Relaxed structures from a DFT study of interstitial O at the P core of the Lomer edge dislocation in GaP (F-43m)

They can include metastable forms and reference structures, such as a clean host or a free molecule. Learned potentials proposed many of the starting structures, and made any amorphous part.

Carriers that the clean core traps (280 Ga and 280 P atoms, charge +2), relaxed in r2SCAN:
560
Lattice="19.1433 -19.3605 -1.9294 19.1434 19.3605 1.9258 0 0 15.4207" pbc="T T T"
Ga 19.166 -17.299 -0.004
P 17.363 -15.863 -0.005
P 21.182 -15.918 -0.005
Ga 19.661 -11.77 -0.006
Ga 23.499 -11.809 -0.005
Ga 15.914 -11.667 -0.005
Ga 12.149 -11.502 -0.003
P 25.495 -10.461 -0.004
P 21.598 -10.39 -0.006
P 14.08 -10.255 -0.005
P 17.822 -10.33 -0.006
P 10.209 -10.248 -0.001
Ga 8.281 -6.415 0.002
Ga 12.127 -6.414 -0.004
Ga 15.884 -6.302 -0.007
Ga 19.607 -6.223 -0.005
Ga 23.459 -6.211 -0.004
Ga 27.383 -6.13 -0.003
Ga 31.321 -6.13 -0.003
P 10.206 -5.169 -0.001
P 6.454 -5.019 0.004
P 13.957 -5.016 -0.006
P 17.67 -4.838 -0.004
P 21.478 -4.827 -0.003
P 25.361 -4.772 -0.003
P 33.343 -4.772 -0.003
P 29.352 -4.658 -0.003
Ga 8.983 -1.2 0
Ga 11.416 -1.202 -0.002
Ga 5.309 -0.789 0
Ga 15.101 -0.79 -0.002
Ga 1.458 -0.712 -0.001
Ga 18.957 -0.714 -0.002
Ga 22.84 -0.67 -0.002
Ga 35.864 -0.668 -0.004
Ga 26.789 -0.575 -0.003
Ga 31.918 -0.574 -0.004
P 18.781 -18.643 1.924
Ga 21.398 -14.551 1.922
Ga 17.584 -14.505 1.923
P 23.409 -13.206 1.922
P 19.543 -13.136 1.922
P 15.837 -12.989 1.923
Ga 10.208 -8.96 1.926
Ga 14.077 -8.964 1.922
Ga 17.833 -8.992 1.921
Ga 21.608 -9.001 1.922
Ga 25.49 -9.029 1.924
P 8.271 -7.702 1.929
P 12.146 -7.701 1.924
P 15.95 -7.616 1.921
P 19.699 -7.59 1.923
P 23.537 -7.615 1.924
P 27.42 -7.567 1.924
Ga 10.196 -3.896 1.926
Ga 6.555 -3.711 1.933
Ga 13.849 -3.707 1.92
Ga 17.481 -3.484 1.924
Ga 21.298 -3.453 1.925
Ga 25.231 -3.374 1.925
Ga 33.474 -3.374 1.925
Ga 29.353 -3.227 1.924
P 8.45 -2.439 1.926
P 11.952 -2.442 1.927
P 4.902 -2.125 1.927
P 15.509 -2.126 1.926
P 19.295 -2.062 1.926
P 23.152 -2.031 1.925
P 35.551 -2.03 1.924
P 27.157 -1.927 1.925
P 31.548 -1.927 1.924
Ga 7.86 1.827 1.925
Ga 12.546 1.823 1.928
Ga 3.883 2.015 1.925
Ga 16.529 2.011 1.928
Ga 20.393 2.059 1.927
Ga 24.179 2.119 1.927
Ga 34.526 2.122 1.923
Ga 27.703 2.578 1.925
Ga 31.002 2.578 1.924
P 10.206 2.977 1.927
P 5.992 3.324 1.924
P 14.42 3.318 1.93
P 18.376 3.439 1.929
P 22.197 3.495 1.928
P 25.76 3.776 1.926
P 32.944 3.777 1.923
P 29.352 4.126 1.925
Ga 8.271 7.413 1.926
Ga 12.144 7.412 1.927
Ga 16.058 7.548 1.929
Ga 19.897 7.587 1.93
Ga 23.646 7.692 1.928
Ga 27.412 7.858 1.926
P 10.208 8.877 1.927
P 14.064 8.898 1.928
P 17.96 8.966 1.93
P 21.736 9.027 1.93
P 25.48 9.104 1.928
Ga 16.101 13.149 1.927
Ga 19.951 13.136 1.928
Ga 23.671 13.055 1.931
P 18.081 14.533 1.927
P 21.888 14.521 1.927
P 21.182 -15.918 3.85
Ga 19.661 -11.77 3.849
Ga 23.499 -11.809 3.85
P 21.598 -10.39 3.85
P 17.822 -10.33 3.849
Ga 15.884 -6.302 3.848
P 13.957 -5.016 3.849
Ga 19.166 -17.299 3.851
P 17.363 -15.863 3.851
Ga 15.914 -11.667 3.85
Ga 12.149 -11.502 3.852
P 25.495 -10.461 3.851
P 14.08 -10.255 3.85
P 10.209 -10.248 3.854
Ga 8.281 -6.415 3.857
Ga 12.127 -6.414 3.851
Ga 19.607 -6.223 3.85
Ga 23.459 -6.211 3.851
Ga 27.383 -6.13 3.852
Ga 31.321 -6.13 3.853
P 10.206 -5.169 3.854
P 6.454 -5.018 3.859
P 17.67 -4.838 3.851
P 21.478 -4.827 3.852
P 25.361 -4.772 3.852
P 33.343 -4.772 3.852
P 29.352 -4.658 3.852
Ga 8.983 -1.2 3.856
Ga 11.416 -1.202 3.853
Ga 5.309 -0.789 3.855
Ga 15.101 -0.79 3.853
Ga 1.458 -0.712 3.854
Ga 18.957 -0.714 3.854
Ga 22.841 -0.669 3.853
Ga 35.864 -0.668 3.851
Ga 26.79 -0.576 3.853
Ga 31.916 -0.575 3.851
P 7.418 0.505 3.852
P 12.993 0.499 3.857
P 3.51 0.669 3.853
P 16.904 0.666 3.856
P 20.778 0.716 3.855
P 24.663 0.789 3.854
P 34.041 0.79 3.85
P 28.232 1.298 3.852
P 30.472 1.299 3.852
Ga 10.207 4.449 3.854
Ga 6.155 4.711 3.852
Ga 14.256 4.707 3.857
Ga 18.159 4.806 3.857
Ga 21.975 4.853 3.856
Ga 25.661 5.096 3.854
Ga 33.044 5.097 3.85
Ga 29.352 5.371 3.852
P 8.249 5.964 3.853
P 12.165 5.963 3.855
P 16.148 6.149 3.857
P 20.016 6.22 3.857
P 23.723 6.37 3.856
P 27.419 6.578 3.853
P 31.285 6.579 3.851
Ga 10.208 10.323 3.854
Ga 14.07 10.331 3.855
Ga 17.951 10.357 3.857
Ga 21.724 10.365 3.858
Ga 25.481 10.395 3.856
P 16.023 11.744 3.855
P 23.607 11.741 3.858
P 12.14 11.793 3.854
P 19.86 11.768 3.856
Ga 18.262 15.908 3.854
Ga 22.075 15.877 3.855
P 20.262 17.299 3.853
P 18.781 -18.643 5.779
Ga 21.398 -14.551 5.778
Ga 17.584 -14.505 5.778
P 23.409 -13.206 5.777
P 19.543 -13.136 5.777
P 15.837 -12.989 5.778
Ga 10.208 -8.96 5.781
Ga 14.077 -8.964 5.777
Ga 17.833 -8.992 5.776
Ga 21.608 -9.001 5.777
Ga 25.49 -9.029 5.779
P 8.271 -7.702 5.784
P 12.146 -7.701 5.779
P 15.95 -7.616 5.776
P 19.699 -7.59 5.778
P 23.537 -7.615 5.779
P 27.42 -7.567 5.78
Ga 10.196 -3.896 5.782
Ga 6.555 -3.711 5.788
Ga 13.849 -3.707 5.775
Ga 17.481 -3.484 5.779
Ga 21.298 -3.453 5.78
Ga 25.231 -3.374 5.78
Ga 33.474 -3.374 5.78
Ga 29.353 -3.227 5.78
P 8.45 -2.439 5.782
P 11.952 -2.442 5.782
P 4.902 -2.125 5.782
P 15.509 -2.126 5.781
P 19.295 -2.062 5.781
P 23.152 -2.031 5.781
P 35.551 -2.03 5.779
P 27.157 -1.927 5.781
P 31.548 -1.927 5.78
Ga 7.86 1.827 5.781
Ga 12.546 1.823 5.783
Ga 3.883 2.015 5.78
Ga 16.529 2.011 5.783
Ga 20.393 2.059 5.782
Ga 24.179 2.12 5.782
Ga 34.526 2.122 5.777
Ga 27.703 2.578 5.78
Ga 31.002 2.578 5.779
P 10.206 2.977 5.782
P 5.992 3.324 5.779
P 14.42 3.318 5.785
P 18.376 3.439 5.785
P 22.197 3.495 5.784
P 25.76 3.776 5.781
P 32.944 3.777 5.778
P 29.352 4.126 5.779
Ga 8.271 7.413 5.781
Ga 12.144 7.412 5.783
Ga 16.058 7.548 5.785
Ga 19.897 7.587 5.785
Ga 23.646 7.692 5.784
Ga 27.412 7.858 5.781
P 10.208 8.877 5.782
P 14.064 8.898 5.783
P 17.96 8.966 5.785
P 21.736 9.027 5.785
P 25.48 9.104 5.783
Ga 16.101 13.149 5.783
Ga 19.951 13.136 5.784
Ga 23.671 13.055 5.786
P 18.081 14.533 5.782
P 21.888 14.521 5.783
Ga 19.166 -17.299 7.706
P 17.363 -15.863 7.706
P 21.182 -15.918 7.705
Ga 19.661 -11.77 7.704
Ga 23.499 -11.809 7.705
Ga 15.914 -11.667 7.705
Ga 12.149 -11.502 7.707
P 25.495 -10.461 7.706
P 21.598 -10.39 7.705
P 14.08 -10.255 7.705
P 17.822 -10.33 7.704
P 10.209 -10.248 7.709
Ga 8.281 -6.415 7.712
Ga 12.127 -6.414 7.706
Ga 15.884 -6.302 7.703
Ga 19.607 -6.223 7.706
Ga 23.459 -6.211 7.706
Ga 27.383 -6.13 7.707
Ga 31.321 -6.13 7.708
P 10.206 -5.169 7.709
P 6.454 -5.019 7.714
P 13.957 -5.016 7.704
P 17.67 -4.838 7.707
P 21.478 -4.827 7.707
P 25.361 -4.772 7.707
P 33.343 -4.772 7.708
P 29.352 -4.659 7.708
Ga 8.983 -1.2 7.711
Ga 11.416 -1.202 7.708
Ga 5.309 -0.789 7.71
Ga 15.101 -0.79 7.708
Ga 1.458 -0.712 7.709
Ga 18.957 -0.714 7.709
Ga 22.84 -0.67 7.709
Ga 35.864 -0.668 7.706
Ga 26.788 -0.575 7.708
Ga 31.917 -0.574 7.707
P 7.418 0.505 7.707
P 12.993 0.499 7.712
P 3.51 0.669 7.708
P 16.904 0.666 7.711
P 20.778 0.716 7.71
P 24.663 0.789 7.709
P 34.042 0.79 7.705
P 28.232 1.298 7.707
P 30.472 1.299 7.707
Ga 10.207 4.449 7.71
Ga 6.155 4.711 7.707
Ga 14.255 4.707 7.712
Ga 18.159 4.806 7.712
Ga 21.975 4.853 7.711
Ga 25.661 5.096 7.709
Ga 33.044 5.097 7.705
Ga 29.353 5.371 7.707
P 8.249 5.964 7.708
P 12.165 5.963 7.71
P 16.148 6.149 7.713
P 20.016 6.22 7.713
P 23.723 6.37 7.711
P 27.419 6.578 7.708
P 31.285 6.579 7.706
Ga 10.208 10.323 7.709
Ga 14.07 10.331 7.71
Ga 17.951 10.357 7.712
Ga 21.724 10.365 7.713
Ga 25.481 10.395 7.711
P 16.023 11.744 7.711
P 23.607 11.741 7.713
P 12.14 11.793 7.71
P 19.86 11.768 7.711
Ga 18.262 15.908 7.709
Ga 22.075 15.877 7.71
P 20.262 17.299 7.708
P 18.781 -18.643 9.634
Ga 21.398 -14.551 9.633
Ga 17.584 -14.505 9.633
P 23.409 -13.206 9.632
P 19.543 -13.136 9.632
P 15.837 -12.989 9.633
Ga 10.208 -8.96 9.636
Ga 14.077 -8.964 9.633
Ga 17.833 -8.992 9.631
Ga 21.608 -9.001 9.633
Ga 25.49 -9.029 9.634
P 8.271 -7.702 9.639
P 12.146 -7.701 9.634
P 15.95 -7.616 9.631
P 19.699 -7.59 9.633
P 23.537 -7.615 9.634
P 27.42 -7.567 9.635
Ga 10.196 -3.896 9.637
Ga 6.555 -3.711 9.643
Ga 13.849 -3.707 9.63
Ga 17.481 -3.484 9.634
Ga 21.298 -3.453 9.635
Ga 25.231 -3.374 9.635
Ga 33.474 -3.374 9.635
Ga 29.353 -3.226 9.635
P 8.45 -2.439 9.637
P 11.952 -2.442 9.637
P 4.902 -2.125 9.638
P 15.509 -2.126 9.636
P 19.295 -2.062 9.636
P 23.152 -2.031 9.636
P 35.551 -2.03 9.634
P 27.157 -1.927 9.635
P 31.548 -1.926 9.634
Ga 7.86 1.827 9.636
Ga 12.546 1.823 9.638
Ga 3.883 2.015 9.636
Ga 16.529 2.011 9.638
Ga 20.393 2.059 9.638
Ga 24.179 2.12 9.637
Ga 34.526 2.122 9.633
Ga 27.703 2.578 9.635
Ga 31.002 2.579 9.635
P 10.206 2.977 9.637
P 5.992 3.324 9.634
P 14.42 3.318 9.64
P 18.376 3.439 9.64
P 22.197 3.495 9.639
P 25.76 3.776 9.636
P 32.944 3.777 9.633
P 29.352 4.126 9.635
Ga 8.271 7.413 9.636
Ga 12.144 7.412 9.638
Ga 16.058 7.548 9.64
Ga 19.897 7.587 9.64
Ga 23.646 7.692 9.639
Ga 27.412 7.858 9.636
P 10.208 8.877 9.637
P 14.064 8.898 9.638
P 17.96 8.966 9.64
P 21.736 9.027 9.64
P 25.48 9.104 9.639
Ga 16.101 13.149 9.638
Ga 19.951 13.136 9.639
Ga 23.671 13.055 9.641
P 18.081 14.533 9.637
P 21.888 14.521 9.638
Ga 19.166 -17.299 11.562
P 17.363 -15.863 11.561
P 21.182 -15.918 11.56
Ga 19.661 -11.77 11.56
Ga 23.499 -11.809 11.56
Ga 15.914 -11.667 11.56
Ga 12.149 -11.502 11.563
P 25.495 -10.461 11.561
P 21.598 -10.39 11.56
P 14.08 -10.255 11.561
P 17.822 -10.33 11.559
P 10.209 -10.248 11.564
Ga 8.281 -6.415 11.567
Ga 12.127 -6.414 11.561
Ga 15.884 -6.302 11.558
Ga 19.607 -6.223 11.561
Ga 23.459 -6.211 11.562
Ga 27.383 -6.13 11.562
Ga 31.321 -6.13 11.563
P 10.206 -5.169 11.564
P 6.454 -5.019 11.569
P 13.957 -5.016 11.559
P 17.67 -4.838 11.562
P 21.478 -4.827 11.562
P 25.361 -4.772 11.562
P 33.343 -4.772 11.563
P 29.352 -4.658 11.563
Ga 8.983 -1.2 11.566
Ga 11.416 -1.202 11.563
Ga 5.309 -0.789 11.566
Ga 15.101 -0.79 11.563
Ga 1.458 -0.712 11.565
Ga 18.957 -0.714 11.564
Ga 22.84 -0.67 11.564
Ga 35.864 -0.668 11.561
Ga 26.788 -0.575 11.563
Ga 31.918 -0.574 11.562
P 7.418 0.505 11.562
P 12.993 0.499 11.567
P 3.51 0.669 11.563
P 16.904 0.666 11.566
P 20.778 0.716 11.565
P 24.662 0.789 11.564
P 34.042 0.79 11.56
P 28.232 1.298 11.563
P 30.472 1.299 11.562
Ga 10.207 4.449 11.565
Ga 6.155 4.711 11.562
Ga 14.255 4.707 11.567
Ga 18.159 4.806 11.567
Ga 21.975 4.853 11.566
Ga 25.661 5.096 11.564
Ga 33.044 5.097 11.561
Ga 29.353 5.371 11.562
P 8.249 5.964 11.564
P 12.165 5.963 11.566
P 16.148 6.149 11.568
P 20.016 6.22 11.568
P 23.723 6.37 11.566
P 27.419 6.578 11.564
P 31.285 6.579 11.561
Ga 10.208 10.323 11.564
Ga 14.07 10.331 11.566
Ga 17.951 10.357 11.567
Ga 21.724 10.365 11.568
Ga 25.481 10.395 11.566
P 16.023 11.744 11.566
P 23.607 11.741 11.568
P 12.14 11.793 11.565
P 19.86 11.768 11.566
Ga 18.262 15.908 11.564
Ga 22.075 15.877 11.565
P 20.263 17.299 11.563
P 18.781 -18.643 13.489
Ga 21.398 -14.551 13.488
Ga 17.584 -14.505 13.488
P 23.409 -13.206 13.487
P 19.543 -13.136 13.487
P 15.837 -12.989 13.488
Ga 10.208 -8.96 13.492
Ga 14.077 -8.964 13.488
Ga 17.833 -8.992 13.487
Ga 21.608 -9.001 13.488
Ga 25.49 -9.029 13.489
P 8.271 -7.702 13.494
P 12.146 -7.701 13.489
P 15.95 -7.616 13.487
P 19.699 -7.59 13.488
P 23.537 -7.615 13.489
P 27.42 -7.567 13.49
Ga 10.196 -3.896 13.492
Ga 6.555 -3.711 13.498
Ga 13.849 -3.707 13.486
Ga 17.481 -3.484 13.489
Ga 21.298 -3.453 13.49
Ga 25.231 -3.374 13.49
Ga 33.474 -3.374 13.49
Ga 29.353 -3.226 13.49
P 8.45 -2.439 13.492
P 11.952 -2.442 13.492
P 4.902 -2.125 13.493
P 15.509 -2.126 13.492
P 19.295 -2.062 13.491
P 23.152 -2.031 13.491
P 35.551 -2.03 13.489
P 27.157 -1.927 13.491
P 31.548 -1.926 13.49
Ga 7.86 1.827 13.491
Ga 12.546 1.823 13.494
Ga 3.883 2.015 13.491
Ga 16.529 2.011 13.493
Ga 20.393 2.059 13.493
Ga 24.179 2.12 13.492
Ga 34.526 2.122 13.488
Ga 27.703 2.578 13.49
Ga 31.002 2.579 13.49
P 10.206 2.977 13.492
P 5.992 3.324 13.489
P 14.42 3.318 13.496
P 18.376 3.439 13.495
P 22.197 3.495 13.494
P 25.76 3.776 13.492
P 32.944 3.777 13.488
P 29.352 4.126 13.49
Ga 8.271 7.413 13.491
Ga 12.144 7.412 13.493
Ga 16.058 7.548 13.495
Ga 19.897 7.587 13.495
Ga 23.646 7.692 13.494
Ga 27.412 7.858 13.491
P 10.208 8.877 13.492
P 14.064 8.898 13.493
P 17.96 8.966 13.495
P 21.736 9.027 13.495
P 25.48 9.104 13.494
Ga 16.101 13.149 13.493
Ga 19.951 13.136 13.494
Ga 23.671 13.055 13.496
P 18.081 14.533 13.492
P 21.888 14.521 13.493
P 7.418 0.505 15.418
P 12.993 0.499 15.423
P 3.51 0.669 15.418
P 16.904 0.666 15.422
P 20.778 0.716 15.42
P 24.663 0.789 15.42
P 34.042 0.79 15.416
P 28.232 1.298 15.418
P 30.472 1.299 15.417
Ga 10.207 4.449 15.42
Ga 6.155 4.711 15.418
Ga 14.255 4.707 15.422
Ga 18.159 4.806 15.422
Ga 21.975 4.853 15.421
Ga 25.661 5.096 15.419
Ga 33.044 5.097 15.416
Ga 29.352 5.371 15.418
P 8.249 5.964 15.419
P 12.165 5.963 15.421
P 16.148 6.149 15.423
P 20.016 6.22 15.423
P 23.723 6.37 15.421
P 27.419 6.578 15.419
P 31.285 6.579 15.416
Ga 10.208 10.323 15.42
Ga 14.07 10.331 15.421
Ga 17.951 10.357 15.422
Ga 21.724 10.365 15.423
Ga 25.481 10.395 15.422
P 16.023 11.744 15.421
P 23.607 11.741 15.423
P 12.14 11.793 15.42
P 19.86 11.768 15.422
Ga 18.262 15.908 15.419
Ga 22.075 15.877 15.421
P 20.263 17.299 15.418
